Relaxed structures: P213 PtAl(110) on Fm-3m Co2FeAl(110)

2 cells of PtAl(110) on 3 of Co2FeAl(110), with [1-10] along [1-1-2]; the film is strained by +0.4% and +0.4% in the plane and −0.2% along its normal. The learned potential PET-MAD placed the film on the substrate, for up to three pairs of terminations. DFT then relaxed up to 6 Å on each side of the interface, with the rest of the substrate held and the rest of the film rigid, and the same atoms of each slab alone.

The interface (50 Al, 36 Co, 18 Fe and 32 Pt atoms), relaxed in r2SCAN+rVV10:
136
Lattice="3.9907 5.6437 0 -7.9814 5.6437 0 0 0 38.4" pbc="T T F"
Co 0 1.411 6.897
Fe -1.995 2.822 6.897
Fe 1.995 2.822 6.897
Co -3.991 4.233 6.897
Co 0 4.233 6.897
Al -5.986 5.644 6.897
Al -1.995 5.644 6.897
Al 1.995 5.644 6.897
Co -3.991 7.055 6.897
Co 0 7.055 6.897
Fe -1.995 8.466 6.897
Co -3.991 9.877 6.897
Fe 0 0 8.892
Co -1.995 1.411 8.892
Al -3.991 2.822 8.892
Al 0 2.822 8.892
Co -5.986 4.233 8.892
Co -1.995 4.233 8.892
Co 1.995 4.233 8.892
Fe -3.991 5.644 8.892
Fe 0 5.644 8.892
Co -5.986 7.055 8.892
Co -1.995 7.055 8.892
Al -3.991 8.466 8.892
Co 0 1.411 10.887
Fe -1.995 2.822 10.887
Fe 1.995 2.822 10.887
Co -3.991 4.233 10.887
Co 0 4.233 10.887
Al -5.986 5.644 10.887
Al -1.995 5.644 10.887
Al 1.995 5.644 10.887
Co -3.991 7.055 10.887
Co 0 7.055 10.887
Fe -1.995 8.466 10.887
Co -3.991 9.877 10.887
Co -1.99 1.411 12.9
Al -3.984 2.821 12.878
Al -0.004 2.831 12.88
Co -5.978 4.23 12.894
Co -1.997 4.248 12.899
Co 2.001 4.226 12.901
Fe -7.977 5.643 12.878
Fe 0.005 5.637 12.872
Fe -3.988 5.653 12.876
Co -1.986 7.048 12.9
Co -5.986 7.071 12.896
Al -3.981 8.457 12.858
Co 0.003 1.431 14.879
Fe -1.986 2.848 14.895
Fe 2.002 2.834 14.934
Co 0.004 4.245 14.906
Co -3.987 4.254 14.868
Al 2.011 5.614 14.887
Al -5.972 5.681 14.867
Al -1.995 5.658 14.932
Co 0.011 7.013 14.861
Co -3.985 7.087 14.901
Fe -1.977 8.456 14.896
Co -3.97 9.832 14.856
Al 0.051 8.37 16.748
Fe -3.925 11.201 16.695
Co -1.971 1.397 16.816
Co -5.967 4.258 16.824
Fe -3.985 5.671 16.799
Al 0.039 2.88 16.871
Fe 0.009 5.667 16.889
Al -3.964 8.475 16.946
Co -1.992 4.286 17.029
Co -5.966 7.067 16.983
Co -1.973 7.058 16.995
Co 2.05 4.321 17.071
Pt -0.391 1.196 18.718
Pt -4.353 4.034 18.722
Pt 0.202 4.149 19.086
Al -6.113 5.793 19.102
Pt -3.795 6.972 19.068
Al -2.103 2.989 19.156
Al -1.287 6.171 19.335
Al -5.307 8.952 19.453
Al 1.659 5.989 20.056
Al -2.319 8.806 20.056
Pt 0.114 7.894 20.822
Pt -3.866 10.71 20.817
Al 0.163 2.121 20.917
Al -3.817 4.936 20.929
Pt -1.46 4.072 21.485
Pt -5.454 6.891 21.454
Pt 1.535 4.042 21.803
Pt -2.451 6.862 21.788
Pt -1.629 1.201 22.525
Pt -5.62 4.028 22.528
Al -0.103 5.977 22.474
Al -4.091 8.789 22.476
Al -7.218 5.981 23.149
Al -3.227 3.156 23.154
Al -0.241 3.169 23.567
Al -4.228 5.995 23.561
Al 2.143 4.923 24.212
Pt -1.865 5.12 24.204
Al -1.848 7.745 24.212
Pt -5.856 7.941 24.204
Pt 0.525 6.865 24.863
Pt -3.466 9.687 24.863
Pt -0.474 1.217 25.277
Pt -4.464 4.039 25.277
Al -2.087 3.158 25.925
Pt 0.366 4.051 25.928
Al -6.078 5.979 25.925
Pt -3.624 6.873 25.928
Al -1.245 5.989 26.561
Al -5.235 8.811 26.561
Al 1.762 6.014 26.994
Al -2.228 8.836 26.994
Al 0.15 2.08 27.664
Al -3.84 4.902 27.664
Pt 0.15 7.945 27.666
Pt -3.841 10.766 27.666
Pt -1.471 4.014 28.271
Pt -5.462 6.836 28.271
Pt 1.487 4.063 28.633
Pt -2.504 6.885 28.633
Al -0.112 5.976 29.256
Al -4.103 8.797 29.256
Pt -1.566 1.221 29.431
Pt -5.556 4.043 29.431
Al -3.223 3.214 30.152
Al -7.214 6.036 30.152
Al -0.247 3.127 30.495
Al -4.237 5.949 30.495
Pt -1.841 5.155 30.93
Pt -5.831 7.977 30.93
Al 2.084 4.91 31.059
Al -1.907 7.732 31.059
Pt 0.391 6.784 31.478
Pt -3.6 9.606 31.478

The strained slab of P213 PtAl(110) alone (32 Al and 32 Pt atoms), relaxed in r2SCAN+rVV10:
64
Lattice="3.9907 5.6437 0 -7.9814 5.6437 0 0 0 25.92" pbc="T T F"
Pt -0.219 1.546 6.543
Pt -4.21 4.368 6.543
Al -1.833 3.436 6.967
Al -5.824 6.258 6.967
Pt 0.604 4.223 7.132
Pt -3.387 7.045 7.132
Al -0.975 6.206 7.486
Al -4.965 9.028 7.486
Al 1.971 6.157 7.896
Al -2.02 8.979 7.896
Pt 0.42 8.074 8.581
Pt -3.57 10.896 8.581
Al 0.412 2.301 8.758
Al -3.579 5.123 8.758
Pt -1.239 4.277 9.386
Pt -5.23 7.098 9.386
Pt 1.806 4.238 9.771
Pt -2.185 7.06 9.771
Pt -1.357 1.398 10.356
Pt -5.348 4.22 10.356
Al 0.169 6.188 10.365
Al -3.822 9.009 10.365
Al -2.985 3.341 11.013
Al -6.976 6.163 11.013
Al 0.014 3.358 11.467
Al -3.976 6.18 11.467
Al 2.4 5.12 12.105
Pt -1.608 5.316 12.097
Al -1.59 7.941 12.105
Pt -5.599 8.138 12.097
Pt 0.782 7.061 12.756
Pt -3.209 9.883 12.756
Pt -0.216 1.414 13.17
Pt -4.207 4.236 13.17
Al -1.83 3.354 13.819
Pt 0.624 4.247 13.821
Al -5.82 6.176 13.819
Pt -3.367 7.069 13.821
Al -0.987 6.186 14.454
Al -4.978 9.007 14.454
Al 2.02 6.21 14.887
Al -1.971 9.032 14.887
Al 0.408 2.277 15.557
Al -3.583 5.099 15.557
Pt 0.407 8.141 15.559
Pt -3.584 10.963 15.559
Pt -1.214 4.21 16.164
Pt -5.204 7.032 16.164
Pt 1.744 4.259 16.526
Pt -2.247 7.081 16.526
Al 0.145 6.172 17.149
Al -3.845 8.994 17.149
Pt -1.308 1.417 17.324
Pt -5.299 4.239 17.324
Al -2.966 3.41 18.045
Al -6.957 6.232 18.045
Al 0.011 3.323 18.388
Al -3.98 6.145 18.388
Pt -1.584 5.351 18.823
Pt -5.574 8.173 18.823
Al 2.341 5.106 18.952
Al -1.649 7.928 18.952
Pt 0.648 6.98 19.371
Pt -3.342 9.802 19.371

The interface (50 Al, 36 Co, 18 Fe and 32 Pt atoms), relaxed in r2SCAN+rVV10:
136
Lattice="3.9907 5.6437 0 -7.9814 5.6437 0 0 0 38.4" pbc="T T F"
Co 0 1.411 6.955
Fe -1.995 2.822 6.955
Fe 1.995 2.822 6.955
Co -3.991 4.233 6.955
Co 0 4.233 6.955
Al -5.986 5.644 6.955
Al -1.995 5.644 6.955
Al 1.995 5.644 6.955
Co -3.991 7.055 6.955
Co 0 7.055 6.955
Fe -1.995 8.466 6.955
Co -3.991 9.877 6.955
Fe 0 0 8.951
Co -1.995 1.411 8.951
Al -3.991 2.822 8.951
Al 0 2.822 8.951
Co -5.986 4.233 8.951
Co -1.995 4.233 8.951
Co 1.995 4.233 8.951
Fe -3.991 5.644 8.951
Fe 0 5.644 8.951
Co -5.986 7.055 8.951
Co -1.995 7.055 8.951
Al -3.991 8.466 8.951
Co 0 1.411 10.946
Fe -1.995 2.822 10.946
Fe 1.995 2.822 10.946
Co -3.991 4.233 10.946
Co 0 4.233 10.946
Al -5.986 5.644 10.946
Al -1.995 5.644 10.946
Al 1.995 5.644 10.946
Co -3.991 7.055 10.946
Co 0 7.055 10.946
Fe -1.995 8.466 10.946
Co -3.991 9.877 10.946
Fe -0.003 0.002 12.946
Co -1.994 1.42 12.931
Co -1.996 4.222 12.936
Co 1.998 4.231 12.949
Fe -3.989 5.643 12.946
Fe 0.001 5.641 12.946
Co -5.986 7.048 12.942
Co -1.997 7.057 12.945
Co -2.001 9.878 12.931
Al -3.995 2.824 12.951
Al 0.004 2.826 12.953
Al -3.993 8.463 12.955
Fe -1.986 2.815 14.944
Al -5.984 5.616 14.918
Al -1.991 5.609 14.891
Al 1.989 5.694 14.904
Fe -5.982 8.433 14.923
Fe -2.007 8.488 14.928
Co 0.012 1.424 14.985
Co -3.989 4.229 14.975
Co 0.013 4.226 14.993
Co -3.992 7.039 14.98
Co -0.013 7.065 14.966
Co -4.001 9.878 14.981
Co 1.994 4.253 16.78
Co -2.003 7.054 16.786
Fe -0.006 0.034 16.918
Co -1.975 4.191 16.899
Co -5.976 6.96 16.93
Co -1.989 1.44 16.968
Al -3.996 2.849 16.978
Co -5.992 4.267 16.996
Fe -3.987 5.638 16.985
Fe 0 5.652 16.952
Al -3.993 8.458 17.03
Al 0.008 2.823 17.125
Al 2.018 5.423 18.834
Pt -5.948 8.503 18.83
Pt -2 5.669 18.859
Al -1.978 8.201 18.87
Pt 0.417 7.322 19.235
Pt -3.562 10.125 19.235
Pt -0.529 1.675 19.513
Pt -4.54 4.499 19.498
Al -2.17 3.562 20.174
Al -6.159 6.382 20.159
Pt 0.253 4.521 20.414
Pt -3.75 7.33 20.436
Al -1.302 6.448 21.08
Al -5.293 9.28 21.079
Al 1.675 6.474 21.382
Al -2.326 9.296 21.387
Al 0.062 2.548 21.971
Al -3.932 5.363 21.977
Pt -7.921 5.602 21.998
Pt 0.055 8.42 21.99
Pt -1.573 4.47 22.694
Pt -5.565 7.295 22.698
Pt 1.411 4.506 23.138
Pt -2.58 7.324 23.138
Pt -1.71 1.692 23.729
Pt -5.698 4.51 23.732
Al -0.199 6.452 23.751
Al -4.191 9.273 23.752
Al -3.342 3.636 24.386
Al -7.333 6.458 24.386
Al -0.348 3.634 24.822
Al -4.338 6.456 24.822
Al 2.05 5.387 25.466
Pt -1.958 5.583 25.458
Al -1.941 8.208 25.466
Pt -5.949 8.405 25.458
Pt 0.432 7.328 26.117
Pt -3.559 10.15 26.117
Pt -0.569 1.694 26.509
Pt -4.559 4.516 26.509
Al -2.176 3.63 27.158
Pt 0.285 4.526 27.178
Al -6.167 6.452 27.158
Pt -3.705 7.348 27.178
Al -1.355 6.464 27.837
Al -5.346 9.286 27.837
Al 1.678 6.436 28.237
Al -2.313 9.258 28.237
Al 0.087 2.579 28.84
Al -3.904 5.401 28.84
Pt 0.044 8.409 28.829
Pt -3.947 11.231 28.829
Pt -1.542 4.529 29.584
Pt -5.532 7.35 29.584
Pt 1.528 4.48 30.097
Pt -2.462 7.302 30.097
Al -0.131 6.416 30.535
Al -4.122 9.238 30.535
Pt -1.721 1.65 30.668
Pt -5.711 4.472 30.668
Al -3.342 3.562 31.134
Al -7.333 6.384 31.134
Al -0.153 3.381 31.452
Al -4.144 6.202 31.452

The strained slab of P213 PtAl(110) alone (32 Al and 32 Pt atoms), relaxed in r2SCAN+rVV10:
64
Lattice="3.9907 5.6437 0 -7.9814 5.6437 0 0 0 25.92" pbc="T T F"
Al 2.061 5.417 6.576
Al -1.93 8.239 6.576
Pt 1.983 2.909 6.74
Pt -2.008 5.731 6.74
Pt 0.396 7.239 7.157
Pt -3.595 10.06 7.157
Pt -0.559 1.651 7.522
Pt -4.55 4.473 7.522
Al -2.209 3.546 7.983
Al -6.2 6.368 7.983
Pt 0.24 4.442 8.222
Pt -3.75 7.264 8.222
Al -1.266 6.42 8.898
Al -5.257 9.242 8.898
Al 1.672 6.447 9.224
Al -2.319 9.269 9.224
Al 0.052 2.522 9.856
Al -3.939 5.343 9.856
Pt 0.062 8.381 9.927
Pt -3.929 11.203 9.927
Pt -1.569 4.467 10.527
Pt -5.559 7.288 10.527
Pt 1.427 4.474 10.963
Pt -2.563 7.295 10.963
Pt -1.705 1.68 11.602
Pt -5.696 4.502 11.602
Al -0.184 6.418 11.61
Al -4.175 9.24 11.61
Al -3.328 3.624 12.239
Al -7.319 6.445 12.239
Al -0.333 3.622 12.675
Al -4.324 6.444 12.675
Al 2.064 5.374 13.319
Pt -1.944 5.571 13.311
Al -1.926 8.196 13.319
Pt -5.935 8.392 13.311
Pt 0.446 7.316 13.97
Pt -3.545 10.138 13.97
Pt -0.554 1.682 14.362
Pt -4.545 4.504 14.362
Al -2.162 3.618 15.011
Pt 0.3 4.513 15.031
Al -6.153 6.44 15.011
Pt -3.691 7.335 15.031
Al -1.341 6.452 15.69
Al -5.332 9.274 15.69
Al 1.692 6.423 16.09
Al -2.299 9.245 16.09
Al 0.101 2.567 16.693
Al -3.889 5.388 16.693
Pt 0.058 8.397 16.682
Pt -3.932 11.219 16.682
Pt -1.527 4.516 17.437
Pt -5.518 7.338 17.437
Pt 1.543 4.468 17.95
Pt -2.448 7.29 17.95
Al -0.117 6.403 18.388
Al -4.108 9.225 18.388
Pt -1.706 1.638 18.521
Pt -5.697 4.46 18.521
Al -3.328 3.55 18.987
Al -7.319 6.372 18.987
Al -0.139 3.368 19.305
Al -4.129 6.19 19.305

The interface (50 Al, 36 Co, 18 Fe and 32 Pt atoms), relaxed in r2SCAN+rVV10:
136
Lattice="3.9907 5.6437 0 -7.9814 5.6437 0 0 0 38.4" pbc="T T F"
Co 0 1.411 6.946
Fe -1.995 2.822 6.946
Fe 1.995 2.822 6.946
Co -3.991 4.233 6.946
Co 0 4.233 6.946
Al -5.986 5.644 6.946
Al -1.995 5.644 6.946
Al 1.995 5.644 6.946
Co -3.991 7.055 6.946
Co 0 7.055 6.946
Fe -1.995 8.466 6.946
Co -3.991 9.877 6.946
Fe 0 0 8.942
Co -1.995 1.411 8.942
Al -3.991 2.822 8.942
Al 0 2.822 8.942
Co -5.986 4.233 8.942
Co -1.995 4.233 8.942
Co 1.995 4.233 8.942
Fe -3.991 5.644 8.942
Fe 0 5.644 8.942
Co -5.986 7.055 8.942
Co -1.995 7.055 8.942
Al -3.991 8.466 8.942
Co 0 1.411 10.937
Fe -1.995 2.822 10.937
Fe 1.995 2.822 10.937
Co -3.991 4.233 10.937
Co 0 4.233 10.937
Al -5.986 5.644 10.937
Al -1.995 5.644 10.937
Al 1.995 5.644 10.937
Co -3.991 7.055 10.937
Co 0 7.055 10.937
Fe -1.995 8.466 10.937
Co -3.991 9.877 10.937
Fe 0 0 12.931
Al -3.989 2.826 12.931
Al 0.003 2.82 12.94
Co -5.987 4.235 12.939
Co -1.993 4.226 12.94
Co 1.992 4.237 12.94
Fe -3.985 5.645 12.935
Fe -0.002 5.651 12.933
Co -5.982 7.05 12.94
Co -1.998 7.069 12.942
Co 1.998 7.052 12.933
Al -3.993 8.476 12.939
Fe -1.982 2.794 14.924
Co 0.007 4.248 14.935
Al -5.975 5.609 14.919
Al -1.989 5.651 14.911
Al 1.988 5.679 14.933
Fe -5.985 8.464 14.919
Fe -1.997 8.496 14.945
Co 0.014 1.389 14.955
Co -3.974 4.218 14.966
Co -3.991 7.071 14.95
Co -0.009 7.086 14.959
Co -3.999 9.897 14.97
Co -1.936 4.185 16.828
Al -0.001 2.792 16.898
Co 1.945 4.268 16.881
Fe -3.994 5.612 16.866
Fe -0.005 5.75 16.915
Co -5.934 6.986 16.877
Co -2.026 7.102 16.888
Co -1.97 1.415 17.037
Al -3.939 2.83 17.042
Fe -7.948 5.647 16.961
Al -4.005 8.559 16.967
Co -5.954 4.265 17.077
Al 1.8 2.668 18.718
Al -2.198 5.488 18.677
Pt -0.022 4.353 19.046
Al 2.309 5.442 18.998
Pt -4.017 7.18 19.064
Al -1.716 8.261 19.053
Pt 0.68 7.345 19.485
Pt -3.303 10.181 19.525
Pt -0.248 1.653 19.919
Pt -4.244 4.481 19.903
Al -1.9 3.554 20.623
Al -5.895 6.377 20.642
Pt 2.124 3.514 20.916
Pt -1.864 6.328 20.899
Al 0.485 5.458 21.362
Al -3.505 8.283 21.371
Al 3.521 5.457 21.739
Al -0.463 8.276 21.727
Pt -2.13 1.712 22.41
Al 0.32 2.585 22.411
Pt -6.113 4.529 22.417
Al -3.662 5.405 22.407
Pt -1.28 4.527 23.065
Pt -5.271 7.344 23.064
Pt 1.7 4.56 23.529
Pt -2.288 7.381 23.524
Pt 0.11 0.647 24.134
Pt -3.88 3.469 24.134
Al 0.086 6.502 24.131
Al -3.905 9.323 24.131
Al -1.508 2.589 24.775
Al -5.499 5.411 24.775
Al 1.483 2.59 25.21
Al -2.508 5.412 25.21
Pt -0.134 4.543 25.846
Pt -4.125 7.364 25.846
Al 2.336 5.435 25.854
Al -1.655 8.257 25.854
Pt 0.709 7.371 26.473
Pt -3.281 10.193 26.473
Pt -0.267 1.74 26.909
Pt -4.258 4.562 26.909
Pt 2.108 3.449 27.551
Al -1.893 3.692 27.573
Pt -1.883 6.271 27.551
Al -5.884 6.514 27.573
Al 0.462 5.38 28.215
Al -3.528 8.202 28.215
Al 3.464 5.42 28.588
Al -0.527 8.242 28.588
Pt -2.115 1.73 29.135
Pt -6.105 4.552 29.135
Al 0.411 2.649 29.402
Al -3.579 5.471 29.402
Pt -1.268 4.559 30.053
Pt -5.259 7.381 30.053
Pt 1.703 4.656 30.3
Pt -2.287 7.478 30.3
Pt 0.14 0.564 30.914
Pt -3.851 3.386 30.914
Al 0.047 6.5 30.889
Al -3.944 9.321 30.889
Al -1.503 2.485 31.436
Al -5.494 5.306 31.436

The strained slab of P213 PtAl(110) alone (32 Al and 32 Pt atoms), relaxed in r2SCAN+rVV10:
64
Lattice="3.9907 5.6437 0 -7.9814 5.6437 0 0 0 25.92" pbc="T T F"
Al 1.61 2.644 6.536
Al -2.38 5.466 6.536
Pt -0.043 4.577 7.063
Al 2.348 5.521 7.064
Pt -4.034 7.399 7.063
Al -1.643 8.342 7.064
Pt 0.656 7.383 7.653
Pt -3.334 10.205 7.653
Pt -0.278 1.762 7.945
Pt -4.268 4.584 7.945
Al -1.907 3.628 8.552
Al -5.898 6.45 8.552
Pt 2.122 3.502 8.836
Pt -1.869 6.324 8.836
Al 0.509 5.488 9.348
Al -3.482 8.31 9.348
Al 3.524 5.491 9.725
Al -0.466 8.313 9.725
Pt -2.088 1.765 10.412
Al 0.343 2.644 10.376
Pt -6.079 4.587 10.412
Al -3.648 5.466 10.376
Pt -1.262 4.579 11.028
Pt -5.253 7.401 11.028
Pt 1.738 4.593 11.486
Pt -2.253 7.415 11.486
Pt 0.142 0.684 12.102
Pt -3.849 3.506 12.102
Al 0.117 6.539 12.1
Al -3.874 9.361 12.1
Al -1.477 2.626 12.743
Al -5.468 5.448 12.743
Al 1.514 2.627 13.179
Al -2.477 5.449 13.179
Pt -0.103 4.58 13.815
Al 2.367 5.472 13.823
Pt -4.093 7.402 13.815
Al -1.624 8.294 13.823
Pt 0.741 7.409 14.441
Pt -3.25 10.23 14.441
Pt -0.236 1.777 14.877
Pt -4.227 4.599 14.877
Pt 2.139 3.486 15.519
Al -1.862 3.729 15.542
Pt -1.851 6.308 15.519
Al -5.853 6.551 15.542
Al 0.494 5.417 16.184
Al -3.497 8.239 16.184
Al 3.495 5.457 16.557
Al -0.495 8.279 16.557
Pt -2.083 1.768 17.104
Pt -6.074 4.589 17.104
Al 0.442 2.686 17.371
Al -3.548 5.508 17.371
Pt -1.237 4.596 18.022
Pt -5.227 7.418 18.022
Pt 1.735 4.693 18.268
Pt -2.256 7.515 18.268
Pt 0.171 0.601 18.883
Pt -3.82 3.423 18.883
Al 0.078 6.537 18.858
Al -3.913 9.358 18.858
Al -1.472 2.522 19.405
Al -5.462 5.344 19.405
